Relaxed point defects in Sn4SF6 (R3)

Each is one defect in a periodic cell, named by the atoms that it adds and removes. Nearby atoms may have rearranged, and its site needn't be the most stable one. Unless it was free, the lattice is the bulk crystal's, which may come from another functional.

One F vacancy (F35S6Sn24, charge +1), loosely relaxed in r2SCAN+rVV10:
65
Lattice="0 10.0037 3.1828 -8.6635 5.0019 -3.1828 -8.6635 0 9.5485" pbc="T T T"
F -8.11 6.605 -1.877
F -5.66 5.381 -0.877
Sn -6.577 3.749 0.017
Sn -8.726 7.537 -0.009
Sn -2.175 4.055 0.144
Sn -6.485 11.231 0.19
Sn -4.457 7.655 0.483
S -8.724 5.029 0.917
F -11.805 6.253 1.204
F -6.437 7.323 1.328
F -3.658 9.514 1.301
F -7.665 13.752 1.263
F -1.97 2.632 2.178
F -5.59 4.757 2.171
F -10.05 12.165 2.192
F -1.125 7.767 2.397
F -6.136 10.089 2.433
F -9.823 7.757 2.575
Sn -4.331 2.513 3.084
Sn -8.703 9.85 3.195
Sn -12.852 9.958 3.224
Sn -10.914 6.126 3.279
Sn -6.602 6.193 3.305
Sn -10.894 13.855 3.256
Sn -4.262 10.19 3.36
Sn -1.967 6.212 3.489
S -4.254 7.479 3.495
S -12.993 7.491 4.041
F -3.662 4.044 4.414
F -5.961 2.148 4.492
F -7.567 8.627 4.497
F -1.676 9.742 4.512
F -8.147 11.502 4.477
F -12.521 4.046 4.573
F -10.29 9.589 4.631
F -14.154 10.253 5.346
F -6.023 5.036 5.433
F -9.841 2.937 5.469
F -5.492 10.203 5.519
F -14.9 5.041 5.588
F -10.042 7.023 5.645
F -10.503 12.54 5.565
Sn -8.692 5.019 6.254
Sn -15.154 8.666 6.286
Sn -6.538 1.253 6.401
Sn -12.947 12.464 6.372
Sn -8.58 12.455 6.39
Sn -13.022 5.06 6.514
Sn -6.487 8.627 6.47
Sn -10.848 8.713 6.602
S -8.6 9.946 7.289
F -7.587 3.673 7.622
F -10.275 4.697 7.642
F -8.08 6.591 7.656
F -14.552 11.911 7.744
F -11.855 11.211 7.754
F -5.608 9.605 8.691
F -10.419 7.507 8.822
F -10.11 2.299 8.912
F -14.266 9.359 9.108
Sn -8.497 7.498 9.607
Sn -10.784 11.34 9.681
S -8.536 5.008 10.437
S -12.999 12.551 10.534
Sn -8.7 10.05 12.646

One F vacancy (F35S6Sn24, charge -1), loosely relaxed in r2SCAN+rVV10:
65
Lattice="0 10.0037 3.1828 -8.6635 5.0019 -3.1828 -8.6635 0 9.5485" pbc="T T T"
F -8.069 6.515 -1.875
F -5.544 5.226 -0.768
Sn -8.598 7.51 0.024
Sn -6.595 3.656 0.104
Sn -4.191 7.225 0.093
Sn -6.544 11.309 0.082
Sn -2.114 3.797 0.154
S -8.676 5.03 0.921
F -3.842 9.159 1.232
F -11.915 6.258 1.322
F -6.108 7.184 1.299
F -7.584 13.722 1.326
F -1.281 7.775 2.05
F -1.814 2.448 2.276
F -6.179 10.079 2.297
F -5.625 4.707 2.369
F -9.872 7.825 2.407
Sn -2.628 6.154 2.566
F -9.902 12.099 2.695
Sn -4.37 2.478 3.129
Sn -8.783 10.066 3.117
Sn -4.288 9.985 3.173
Sn -12.883 10.051 3.167
Sn -8.594 2.476 3.299
Sn -10.867 6.219 3.281
Sn -6.605 6.351 3.25
Sn -10.869 13.805 3.318
S -4.375 7.51 4.011
S -12.954 7.568 4.122
F -3.792 4.029 4.508
F -12.414 4.111 4.547
F -7.591 8.757 4.507
F -1.619 9.559 4.497
F -5.965 2.18 4.552
F -10.346 9.684 4.553
F -8.076 11.511 4.585
F -6.146 5.079 5.546
F -9.849 2.779 5.572
F -14.799 5.138 5.62
F -10.014 7.126 5.625
F -5.534 10.346 5.62
F -10.477 12.607 5.578
F -14.077 10.362 5.684
Sn -8.612 4.96 6.324
Sn -13.028 12.586 6.311
Sn -6.561 8.711 6.406
Sn -12.906 5.026 6.504
Sn -10.895 8.776 6.542
Sn -6.504 1.354 6.558
Sn -15.017 8.721 6.566
S -8.659 9.995 7.32
F -8.042 6.56 7.639
F -7.472 3.776 7.672
F -10.246 4.614 7.719
F -11.918 11.3 7.666
F -14.627 12.328 7.725
F -14.314 9.757 8.576
F -10.414 7.506 8.673
F -9.958 2.078 8.851
F -5.607 9.682 8.881
Sn -8.546 7.494 9.616
Sn -10.92 11.185 9.591
S -8.562 4.984 10.436
S -12.995 12.523 10.484
Sn -8.69 9.981 12.675

One S vacancy (F36S5Sn24, charge +2), loosely relaxed in r2SCAN+rVV10:
65
Lattice="0 10.0037 3.1828 -8.6635 5.0019 -3.1828 -8.6635 0 9.5485" pbc="T T T"
Sn -8.628 4.99 -2.443
F -7.47 3.764 -1.045
F -8.102 6.545 -1.003
F -5.192 5.248 -0.793
Sn -5.666 3.438 0.082
Sn -2.177 3.797 0.078
Sn -8.747 8.248 0.112
Sn -6.533 11.416 0.118
F -3.723 9.153 1.143
F -3.218 6.416 1.162
F -6.022 7.35 1.208
F -11.986 5.938 1.301
F -9.854 7.589 2.036
F -5.65 4.715 2.072
F -10.199 14.627 2.233
F -6.016 10.186 2.305
F -1.882 2.788 2.38
F -10.235 11.877 2.419
F -1.322 7.968 2.66
Sn -8.476 2.559 3.124
Sn -2.283 6.213 3.124
Sn -6.563 6.32 3.071
Sn -4.106 9.951 3.099
Sn -8.633 10.108 3.092
Sn -4.345 2.296 3.183
Sn -10.896 6.146 3.199
Sn -11.457 13.295 3.318
S -13.017 7.428 4.04
S -4.4 7.494 3.995
F -12.505 4.121 4.407
F -7.553 8.728 4.404
F -10.288 9.671 4.376
F -7.918 11.607 4.402
F -6.04 1.983 4.538
F -3.747 3.954 4.497
F -10.291 12.806 5.204
F -6.178 4.988 5.289
F -9.78 2.898 5.35
F -5.448 10.248 5.532
F -10.002 7.163 5.566
F -14.248 10.284 5.617
F -14.862 5.023 5.767
Sn -8.694 5.084 6.244
Sn -4.369 4.893 6.331
Sn -15.305 8.67 6.337
Sn -13.131 12.486 6.319
Sn -12.878 5.082 6.369
Sn -6.601 8.693 6.352
Sn -10.925 8.851 6.366
Sn -6.598 1.188 6.523
S -8.684 10.104 7.163
F -7.523 3.782 7.545
F -10.258 4.552 7.637
F -8.109 6.624 7.716
F -11.884 11.284 7.707
F -14.733 12.216 7.656
F -10.538 7.63 8.518
F -14.447 9.702 8.782
F -5.797 9.438 8.873
F -9.756 2.148 9.074
Sn -13.088 7.593 9.331
Sn -10.726 11.304 9.516
Sn -8.721 7.589 9.556
S -8.706 5.046 10.416
S -12.957 12.564 10.388

One Sn vacancy (F36S6Sn23, charge -2), loosely relaxed in r2SCAN+rVV10:
65
Lattice="0 10.0037 3.1828 -8.6635 5.0019 -3.1828 -8.6635 0 9.5485" pbc="T T T"
F -8.306 6.611 -1.993
F -5.543 5.371 -0.708
Sn -8.631 7.506 -0.029
Sn -6.475 3.692 0.099
S -8.599 5.039 0.919
F -3.347 6.159 1.26
F -11.999 6.225 1.431
F -5.978 7.217 1.361
F -3.814 9.058 1.367
F -7.492 13.718 1.42
F -1.338 7.856 2.244
F -9.826 7.835 2.393
F -5.603 4.69 2.521
F -6.188 10.071 2.48
F -9.912 12.127 2.559
F -1.951 2.411 2.653
Sn -2.227 6.153 3.073
Sn -8.643 10.064 3.118
Sn -4.32 2.506 3.171
Sn -8.546 2.506 3.306
Sn -10.835 6.251 3.287
Sn -4.246 10.042 3.268
Sn -12.87 10.073 3.251
Sn -10.8 13.845 3.311
Sn -6.507 6.356 3.356
S -4.278 7.499 4.106
S -12.92 7.591 4.148
F -12.26 4.021 4.52
F -3.681 4.076 4.539
F -7.575 8.787 4.53
F -1.588 9.569 4.465
F -10.266 9.733 4.542
F -8.031 11.578 4.523
F -5.951 2.209 4.594
F -14.654 5.064 5.339
F -6.069 5.077 5.52
F -14.27 10.396 5.477
F -10.42 12.629 5.532
F -9.783 2.663 5.593
F -9.936 7.185 5.553
F -5.513 10.305 5.656
Sn -8.779 4.977 6.226
Sn -12.979 12.599 6.23
Sn -15.333 8.842 6.427
Sn -12.796 4.927 6.49
Sn -6.548 8.7 6.459
Sn -10.841 8.839 6.496
Sn -6.491 1.329 6.627
F -10.489 4.743 7.318
S -8.611 10.031 7.283
F -11.938 11.253 7.446
F -8.199 6.546 7.611
F -14.565 12.25 7.645
F -7.76 3.8 7.718
F -10.247 1.325 8.542
F -10.514 7.546 8.74
F -14.243 9.694 8.808
F -5.641 9.696 8.854
Sn -13.056 7.499 9.472
Sn -15.228 11.371 9.538
Sn -8.589 7.498 9.559
Sn -10.938 11.081 9.607
S -12.981 12.476 10.483
S -8.604 5.172 10.565
Sn -8.72 9.963 12.565

One Sn vacancy (F36S6Sn23, charge -1, atomic moments summing to 0.7 μB), loosely relaxed in r2SCAN+rVV10:
65
Lattice="0 10.0037 3.1828 -8.6635 5.0019 -3.1828 -8.6635 0 9.5485" pbc="T T T"
F -8.364 6.702 -2.017
F -5.617 5.262 -0.883
Sn -6.498 3.604 0.029
Sn -8.579 7.499 0.009
S -8.607 4.982 0.816
F -3.329 6.071 1.321
F -3.776 8.961 1.325
F -7.509 13.373 1.341
F -11.934 6.23 1.441
F -5.946 7.082 1.371
F -6.213 10.123 2.001
F -1.375 7.875 2.326
F -9.787 7.871 2.404
F -5.633 4.59 2.544
F -10.029 12.136 2.508
F -1.903 2.551 2.698
Sn -4.283 2.501 3.144
Sn -4.357 9.998 3.124
Sn -8.716 10.086 3.07
Sn -2.28 6.179 3.198
Sn -8.536 2.523 3.277
Sn -10.792 6.261 3.289
Sn -6.556 6.26 3.336
Sn -12.901 10.046 3.252
Sn -10.862 13.87 3.307
S -4.374 7.502 4.113
S -12.896 7.582 4.158
F -12.261 4.096 4.442
F -7.497 8.862 4.396
F -3.708 4.076 4.528
F -1.728 9.646 4.463
F -10.276 9.718 4.535
F -8.073 11.602 4.497
F -5.918 2.197 4.569
F -14.701 5.069 5.324
F -14.212 10.362 5.497
F -10.423 12.66 5.531
F -6.107 5.01 5.566
F -9.857 7.199 5.62
F -9.788 2.688 5.665
F -5.518 10.29 5.676
Sn -12.931 12.66 6.161
Sn -12.84 5.014 6.415
Sn -8.798 4.977 6.449
Sn -6.581 8.678 6.383
Sn -15.183 8.833 6.534
Sn -10.824 8.837 6.477
Sn -6.467 1.362 6.577
S -8.621 10.041 7.259
F -10.576 4.771 7.435
F -11.888 11.327 7.411
F -14.494 12.347 7.597
S -16.956 10.367 7.741
F -8.255 6.55 7.874
F -7.861 3.823 8.027
F -10.34 1.235 8.521
F -14.003 9.76 8.707
F -5.677 9.685 8.828
F -10.548 7.543 8.934
Sn -15.051 11.357 9.437
Sn -12.984 7.351 9.495
Sn -10.935 11.052 9.494
Sn -8.615 7.67 9.688
S -12.984 12.491 10.426
Sn -8.808 9.996 12.602

One interstitial F atom (F37S6Sn24, charge +1), loosely relaxed in r2SCAN+rVV10:
67
Lattice="0 10.0037 3.1828 -8.6635 5.0019 -3.1828 -8.6635 0 9.5485" pbc="T T T"
F -8.131 6.669 -2.002
F -5.624 5.353 -0.951
Sn -6.435 3.702 0.011
Sn -4.282 7.435 0.01
Sn -8.447 7.434 0.089
F -3.494 3.884 0.351
S -8.624 5.01 0.869
F -11.853 6.378 1.329
F -3.821 9.068 1.343
F -7.591 13.684 1.296
F -3.288 6.246 1.441
F -6.054 7.13 1.374
F -1.736 2.717 2.051
F -9.746 7.842 2.311
F -6.208 10.131 2.324
F -1.245 7.838 2.422
F -10.044 12.203 2.439
F -5.704 4.612 2.48
Sn -4.442 2.585 3.144
Sn -8.666 10.094 3.071
Sn -8.629 2.527 3.231
Sn -10.803 6.271 3.232
Sn -4.319 10.055 3.238
Sn -6.577 6.314 3.323
Sn -12.924 10.08 3.319
Sn -10.893 13.905 3.29
Sn -2.259 6.249 3.375
S -12.944 7.576 4.141
S -4.408 7.56 4.148
F -7.569 8.812 4.429
F -12.403 4.119 4.459
F -3.898 4.164 4.535
F -10.298 9.683 4.49
F -1.614 9.732 4.49
F -8.094 11.617 4.492
F -6.012 2.246 4.556
F -10.489 12.63 5.453
F -9.903 2.824 5.615
F -14.761 5.13 5.568
F -9.865 7.173 5.619
F -14.145 10.338 5.577
F -5.594 10.39 5.608
F -6.263 5.03 5.856
Sn -13.03 12.662 6.201
Sn -12.868 5 6.449
Sn -8.597 4.994 6.442
Sn -6.58 8.741 6.381
Sn -10.838 8.828 6.41
Sn -6.51 1.391 6.54
Sn -14.94 8.699 6.549
S -8.68 10.03 7.285
F -11.908 11.34 7.538
F -14.646 12.313 7.58
F -8.154 6.58 7.834
F -10.317 4.62 7.942
F -7.717 3.746 8.005
F -14.172 9.759 8.613
F -10.144 2.014 8.826
F -5.662 9.715 8.844
F -10.572 7.495 8.915
Sn -10.949 11.169 9.473
Sn -15.133 11.397 9.539
Sn -8.653 7.657 9.666
Sn -10.243 3.727 9.775
S -13.003 12.504 10.439
S -8.558 5.103 10.71
Sn -8.657 9.943 12.647

One interstitial F atom (F37S6Sn24, charge -1), loosely relaxed in r2SCAN+rVV10:
67
Lattice="0 10.0037 3.1828 -8.6635 5.0019 -3.1828 -8.6635 0 9.5485" pbc="T T T"
F -8.09 6.59 -1.853
F -5.583 5.276 -0.718
Sn -2.175 3.903 0.061
Sn -8.659 7.575 0.062
Sn -6.614 3.711 0.177
Sn -6.542 11.335 0.198
S -8.69 5.128 0.909
F -3.817 9.08 1.049
F -3.352 6.31 1.092
F -6.058 7.286 1.22
F -11.869 6.179 1.26
F -7.58 13.788 1.309
F -10.019 12.025 1.83
F -5.65 4.689 2.174
F -1.293 7.79 2.212
F -1.893 2.505 2.34
F -9.887 7.883 2.295
F -6.024 9.998 2.54
Sn -4.291 2.381 3.029
Sn -2.225 6.12 3.078
Sn -4.025 9.927 3.142
Sn -10.843 6.253 3.188
Sn -6.551 6.304 3.165
Sn -12.91 10.01 3.16
Sn -10.685 13.497 3.251
Sn -8.748 2.567 3.377
Sn -8.522 10.064 3.376
S -4.313 7.444 3.956
S -12.995 7.544 4.027
F -9.125 12.134 4.258
F -5.955 1.765 4.387
F -3.796 4.024 4.472
F -12.472 4.142 4.628
F -7.706 8.369 4.588
F -10.291 9.622 4.584
F -1.592 9.656 4.579
F -7.181 10.783 5.045
F -9.845 2.876 5.544
F -6.139 5.036 5.469
F -4.686 10.161 5.453
F -14.203 10.369 5.534
F -14.879 5.219 5.623
F -10.153 7.123 5.75
F -10.737 12.923 6.088
Sn -8.688 5.193 6.247
Sn -6.557 9.126 6.318
Sn -15.239 8.783 6.369
Sn -13.088 12.611 6.41
Sn -6.558 1.391 6.507
Sn -12.981 5.062 6.523
Sn -11.033 8.845 6.531
S -8.92 10.113 7.378
F -7.592 3.908 7.603
F -10.297 4.75 7.638
F -8.057 6.728 7.598
F -12.054 11.279 7.849
F -14.747 12.306 7.856
F -10.533 7.597 8.639
F -14.409 9.701 8.704
F -9.844 2.259 8.826
F -5.721 9.59 9.143
Sn -13.139 7.523 9.316
Sn -8.677 0.048 9.515
Sn -8.648 7.63 9.57
Sn -10.865 11.276 9.655
S -8.639 5.131 10.383
S -13.023 12.593 10.559

One interstitial S atom (F36S7Sn24, charge -2), relaxed in r2SCAN+rVV10:
67
Lattice="0 10.0037 3.1828 -8.6635 5.0019 -3.1828 -8.6635 0 9.5485" pbc="T T T"
F -6.675 4.433 -2.085
F -8.205 6.715 -1.728
F -5.075 5.143 -0.276
Sn -6.554 3.69 0.095
Sn -2.162 3.864 0.066
Sn -8.557 7.707 0.182
Sn -6.477 11.16 0.188
Sn -8.764 14.944 0.225
S -8.578 5.189 0.952
F -3.161 6.212 1.228
F -11.896 6.309 1.188
F -5.902 7.183 1.243
F -3.746 8.992 1.231
F -1.957 0.301 1.546
S -9.049 12.788 1.707
F -1.116 7.785 1.943
F -6.133 9.901 2.256
F -5.756 4.611 2.414
F -9.934 7.834 2.488
F -1.813 2.866 2.6
F -10.9 10.743 2.648
Sn -4.307 2.6 2.992
Sn -11.003 6.164 3.18
Sn -2 6.232 3.248
Sn -8.848 9.918 3.237
Sn -4.253 9.926 3.173
Sn -10.704 13.922 3.243
Sn -6.545 6.362 3.269
Sn -8.606 2.455 3.378
S -12.961 7.535 4.048
S -4.212 7.468 4.052
F -5.903 2.222 4.351
F -3.824 4.126 4.434
F -12.364 3.989 4.59
F -8.256 11.562 4.619
F -7.573 8.672 4.681
F -10.28 9.519 4.761
F -14.846 4.971 4.999
F -6.249 5.112 5.192
F -5.48 10.316 5.495
F -9.856 2.772 5.662
F -10.114 7.004 5.758
F -10.542 12.466 5.799
F -14.107 10.284 5.906
Sn -8.746 5.072 6.245
Sn -4.322 5.122 6.313
Sn -6.507 1.379 6.399
Sn -13.244 4.887 6.404
Sn -15.202 8.618 6.4
Sn -12.95 12.403 6.393
Sn -6.427 8.734 6.505
Sn -10.878 8.726 6.686
S -8.607 9.973 7.391
F -7.451 3.919 7.601
F -8.023 6.594 7.556
F -10.353 4.799 7.685
F -11.902 11.187 7.802
F -14.544 12.169 7.855
F -9.898 2.25 8.601
F -10.312 7.527 8.724
F -14.352 9.508 8.748
F -5.519 9.797 8.666
Sn -12.956 7.354 9.422
Sn -8.425 7.505 9.636
Sn -10.783 11.164 9.77
S -8.571 4.985 10.393
S -12.942 12.418 10.543

One interstitial S atom (F36S7Sn24, charge -1, atomic moments summing to 0.8 μB), loosely relaxed in r2SCAN+rVV10:
67
Lattice="0 10.0037 3.1828 -8.6635 5.0019 -3.1828 -8.6635 0 9.5485" pbc="T T T"
Sn -8.596 5.027 -3.056
F -6.6 4.889 -1.865
F -8.447 6.901 -1.855
F -4.693 4.975 -0.239
Sn -6.394 3.708 0.053
Sn -2.08 3.797 0.147
Sn -8.562 7.668 0.22
Sn -6.439 11.211 0.151
S -8.504 5.145 0.859
F -11.939 6.077 1.2
F -3.074 6.191 1.21
F -3.779 8.954 1.24
F -5.87 7.029 1.275
S -8.555 12.648 1.461
F -1.267 7.911 1.974
F -6.135 10.002 2.071
F -9.941 7.752 2.358
F -5.639 4.562 2.511
F -1.856 2.805 2.746
F -10.784 10.947 2.658
Sn -4.278 2.535 3.06
Sn -10.974 6.084 3.135
Sn -10.398 13.61 3.103
Sn -2.008 6.259 3.172
Sn -8.874 9.899 3.197
Sn -4.266 9.912 3.154
Sn -12.915 10.048 3.19
Sn -6.506 6.274 3.329
Sn -8.674 2.497 3.359
S -12.962 7.445 4.066
S -4.227 7.488 4.069
F -5.9 2.214 4.416
F -3.726 4.058 4.512
F -8.548 11.664 4.505
F -12.417 4.027 4.557
F -10.372 9.399 4.638
F -1.809 9.99 4.555
F -7.629 8.646 4.659
F -14.858 4.991 5.109
F -6.17 5.084 5.316
F -5.624 10.362 5.451
F -9.922 2.782 5.606
F -10.124 6.974 5.858
F -14.098 10.3 5.87
F -10.652 12.592 5.888
Sn -13.012 12.464 6.347
Sn -6.541 1.405 6.407
Sn -13.172 5.014 6.373
Sn -8.744 5.102 6.359
Sn -15.196 8.686 6.511
Sn -6.486 8.758 6.478
Sn -10.948 8.734 6.629
S -8.696 10.009 7.312
F -8.048 6.624 7.679
F -7.548 3.906 7.768
F -10.348 4.801 7.803
F -12.025 11.223 7.773
F -14.657 12.196 7.827
F -10.013 2.176 8.491
F -10.402 7.597 8.733
F -5.649 9.754 8.718
F -14.315 9.564 8.769
Sn -12.947 7.299 9.43
Sn -8.52 7.645 9.668
Sn -10.849 11.156 9.681
S -13.077 12.481 10.521
S -8.539 5.13 10.565

One interstitial Sn atom (F36S6Sn25, charge +4), relaxed in r2SCAN+rVV10:
67
Lattice="0 10.0037 3.1828 -8.6635 5.0019 -3.1828 -8.6635 0 9.5485" pbc="T T T"
F -8.092 6.587 -1.801
F -5.178 5.035 -0.889
Sn -4.626 3.139 -0.155
Sn -0.235 0.133 -0.065
Sn -7.472 3.38 0.026
Sn -8.547 7.634 0.003
Sn -6.591 11.204 0.062
Sn -1.954 3.988 0.299
S -8.804 5.135 1.025
F -11.817 6.243 1.223
F -6.144 7.092 1.238
F -7.637 13.81 1.171
F -3.801 9.142 1.294
F -2.964 5.693 1.375
F -1.844 2.91 2.183
F -5.76 4.453 2.231
F -1.281 7.82 2.284
F -6.265 9.967 2.306
F -9.83 7.885 2.513
F -9.366 12.585 2.675
Sn -4.453 2.457 3.142
Sn -6.582 6.131 3.181
Sn -8.861 9.788 3.194
Sn -2.109 6.219 3.324
Sn -4.44 9.916 3.289
Sn -10.92 6.23 3.354
Sn -11.011 13.901 3.428
Sn -8.688 2.596 3.474
S -4.321 7.482 3.927
S -13.103 7.506 4.004
F -6.049 2.012 4.421
F -12.491 4.084 4.403
F -3.966 4.106 4.367
F -7.705 8.574 4.469
F -10.491 9.682 4.57
F -1.78 9.78 4.588
F -7.835 11.844 4.61
F -14.89 5.12 5.434
F -5.535 10.132 5.36
F -14.223 10.251 5.375
F -9.941 2.802 5.517
F -10.085 7.141 5.525
F -10.466 12.669 5.507
F -6.357 5.02 5.7
Sn -12.976 5.162 6.272
Sn -15.11 8.607 6.277
Sn -13.052 12.472 6.276
Sn -4.385 5.018 6.401
Sn -8.721 5.056 6.396
Sn -6.628 8.632 6.416
Sn -6.637 1.183 6.453
Sn -10.975 8.774 6.506
S -8.754 10.016 7.213
F -14.67 11.964 7.647
F -8.183 6.636 7.747
F -11.909 11.18 7.686
F -7.745 3.672 7.765
F -10.426 4.75 7.92
F -5.731 9.514 8.775
F -10.548 7.628 8.874
F -14.333 9.446 8.886
F -10.044 2.213 9.027
Sn -13.066 7.581 9.507
Sn -10.796 11.102 9.529
Sn -8.628 7.657 9.662
S -13.011 12.531 10.191
S -8.565 5.057 10.544

One interstitial Sn atom (F36S6Sn25, charge +2), loosely relaxed in r2SCAN+rVV10:
67
Lattice="0 10.0037 3.1828 -8.6635 5.0019 -3.1828 -8.6635 0 9.5485" pbc="T T T"
F -8.101 6.517 -1.947
F -5.338 4.987 -0.678
Sn -4.42 7.38 -0.057
Sn -8.549 7.482 -0.082
Sn -4.745 3.106 0.104
Sn -6.649 11.161 0.093
S -8.903 5.052 0.926
F -7.853 13.763 0.932
F -5.989 6.991 1.335
F -3.832 8.953 1.272
F -3.241 6.145 1.35
F -11.806 6.122 1.467
F -1.743 2.753 2.144
F -1.274 7.894 2.294
F -6.26 9.859 2.342
F -9.77 12.496 2.487
F -5.555 4.462 2.612
F -9.772 7.76 2.57
Sn -7.757 13.128 2.97
Sn -2.167 6.254 3.233
Sn -8.857 9.745 3.173
Sn -4.365 9.84 3.201
Sn -4.339 2.539 3.296
Sn -6.515 6.169 3.341
Sn -12.853 10.042 3.324
Sn -11.165 14.033 3.292
Sn -8.804 2.571 3.384
Sn -10.876 6.157 3.448
S -13.027 7.518 4.104
S -4.318 7.451 4.121
F -6.048 2.255 4.511
F -12.546 4.128 4.461
F -7.711 8.632 4.527
F -1.798 9.839 4.489
F -3.621 4.092 4.59
F -10.408 9.523 4.618
F -8.334 11.598 4.596
F -14.949 5.121 5.434
F -5.643 10.361 5.401
F -9.981 2.858 5.544
F -6.061 5.099 5.564
F -14.079 10.286 5.575
F -10.689 12.723 5.615
F -10.029 7.083 5.789
Sn -13.071 5.108 6.337
Sn -8.603 5.132 6.29
Sn -13.113 12.519 6.291
Sn -15.08 8.646 6.363
Sn -6.622 1.374 6.474
Sn -6.573 8.811 6.46
Sn -10.963 8.746 6.644
S -8.772 10.043 7.335
F -7.534 3.828 7.696
F -10.239 4.846 7.658
F -8.01 6.669 7.686
F -11.989 11.287 7.667
F -14.729 12.082 7.737
F -9.951 2.323 8.71
F -5.744 9.734 8.712
F -10.46 7.547 8.77
F -14.332 9.534 8.805
Sn -10.568 4.055 9.628
Sn -8.539 7.661 9.592
Sn -10.911 11.205 9.567
S -13.1 12.544 10.311
S -8.495 5.114 10.426
Sn -8.955 10.126 12.475

One interstitial Sn atom (F36S6Sn25, charge +3, atomic moments summing to 0.8 μB), loosely relaxed in r2SCAN+rVV10:
67
Lattice="0 10.0037 3.1828 -8.6635 5.0019 -3.1828 -8.6635 0 9.5485" pbc="T T T"
F -8.068 6.537 -1.856
F -5.235 4.925 -0.759
Sn -4.664 3.018 -0.047
Sn -4.391 7.41 -0.05
Sn -8.552 7.575 -0.048
Sn -6.608 11.142 0.089
S -8.876 5.128 0.997
F -7.759 13.764 1.074
F -3.161 6.014 1.334
F -11.837 6.215 1.314
F -6.012 6.976 1.295
F -3.799 8.947 1.303
F -1.763 2.802 2.128
F -1.253 7.867 2.288
F -6.236 9.898 2.319
F -5.73 4.405 2.519
F -9.849 7.871 2.548
F -9.559 12.538 2.621
Sn -7.608 13.293 3.126
Sn -4.415 2.519 3.186
Sn -2.147 6.238 3.231
Sn -8.858 9.812 3.186
Sn -4.374 9.831 3.242
Sn -12.936 10.028 3.235
Sn -6.572 6.161 3.283
Sn -8.736 2.58 3.423
Sn -10.927 6.225 3.374
Sn -11.097 13.95 3.381
S -4.325 7.443 4.076
S -13.086 7.524 4.055
F -6.042 2.097 4.441
F -12.514 4.102 4.444
F -3.756 4.074 4.459
F -7.724 8.638 4.515
F -10.427 9.652 4.617
F -1.789 9.798 4.552
F -8.074 11.702 4.608
F -14.93 5.114 5.443
F -5.544 10.232 5.355
F -14.16 10.29 5.426
F -6.174 5.064 5.546
F -10.568 12.707 5.538
F -9.928 2.822 5.579
F -10.088 7.109 5.662
Sn -13.035 5.112 6.32
Sn -8.686 5.111 6.308
Sn -15.1 8.65 6.278
Sn -13.083 12.501 6.291
Sn -6.597 8.735 6.428
Sn -6.641 1.273 6.457
Sn -10.971 8.774 6.577
S -8.762 10.032 7.292
F -7.638 3.775 7.688
F -10.322 4.799 7.734
F -8.106 6.659 7.692
F -11.905 11.248 7.663
F -14.695 11.983 7.687
F -9.943 2.27 8.834
F -10.508 7.594 8.799
F -5.731 9.613 8.774
F -14.324 9.467 8.863
Sn -10.825 11.125 9.544
Sn -8.592 7.66 9.608
Sn -10.589 4.004 9.694
S -13.044 12.511 10.214
S -8.563 5.091 10.481
Sn -8.917 10.118 12.584

One interstitial Sn atom (F36S6Sn25, charge +1, atomic moments summing to 0.6 μB), loosely relaxed in r2SCAN+rVV10:
67
Lattice="0 10.0037 3.1828 -8.6635 5.0019 -3.1828 -8.6635 0 9.5485" pbc="T T T"
F -8.145 6.604 -2.088
F -5.195 5.173 -0.721
Sn -8.464 7.297 -0.073
Sn -6.743 11.191 -0.069
Sn -4.374 7.449 -0.04
Sn -4.933 3.25 0.157
Sn -1.956 4.003 0.248
S -8.804 4.819 0.753
F -7.717 13.955 0.863
F -5.95 6.974 1.343
F -3.245 6.255 1.361
F -3.823 9.017 1.367
F -11.765 6.207 1.495
F -1.71 2.626 2.299
F -10.178 12.381 2.334
F -1.194 7.863 2.379
F -6.378 9.702 2.385
F -5.414 4.535 2.646
F -9.664 7.677 2.568
Sn -7.793 12.789 2.699
Sn -8.844 9.704 3.164
Sn -4.496 9.901 3.231
Sn -11.161 14.074 3.168
Sn -4.269 2.527 3.278
Sn -8.786 2.559 3.334
Sn -6.505 6.166 3.345
Sn -2.214 6.273 3.3
Sn -12.844 10.042 3.317
Sn -10.852 6.143 3.449
S -12.984 7.53 4.1
S -4.379 7.495 4.144
F -12.507 4.128 4.423
F -1.797 9.845 4.357
F -5.986 2.294 4.493
F -3.572 4.051 4.601
F -7.74 8.603 4.564
F -10.414 9.476 4.623
F -8.349 11.519 4.652
F -14.892 5.183 5.345
F -14.045 10.292 5.547
F -5.734 10.375 5.451
F -10.017 2.895 5.609
F -6.055 5.081 5.559
F -10.685 12.685 5.606
F -10.04 7.055 5.835
Sn -13.061 12.561 6.224
Sn -13.037 5.12 6.321
Sn -8.668 5.066 6.378
Sn -15.023 8.663 6.418
Sn -6.594 1.425 6.459
Sn -6.61 8.798 6.499
Sn -10.959 8.748 6.657
S -8.782 10.041 7.368
F -12.003 11.337 7.639
F -8.03 6.636 7.728
F -14.685 12.194 7.688
F -7.549 3.794 7.785
F -10.268 4.807 7.77
F -5.721 9.777 8.7
F -10.144 2.264 8.759
F -10.448 7.542 8.81
F -14.215 9.644 8.804
Sn -8.519 7.643 9.619
Sn -11.007 11.264 9.598
S -13.186 12.598 10.349
S -8.36 5.121 10.506
Sn -8.947 10.159 12.371
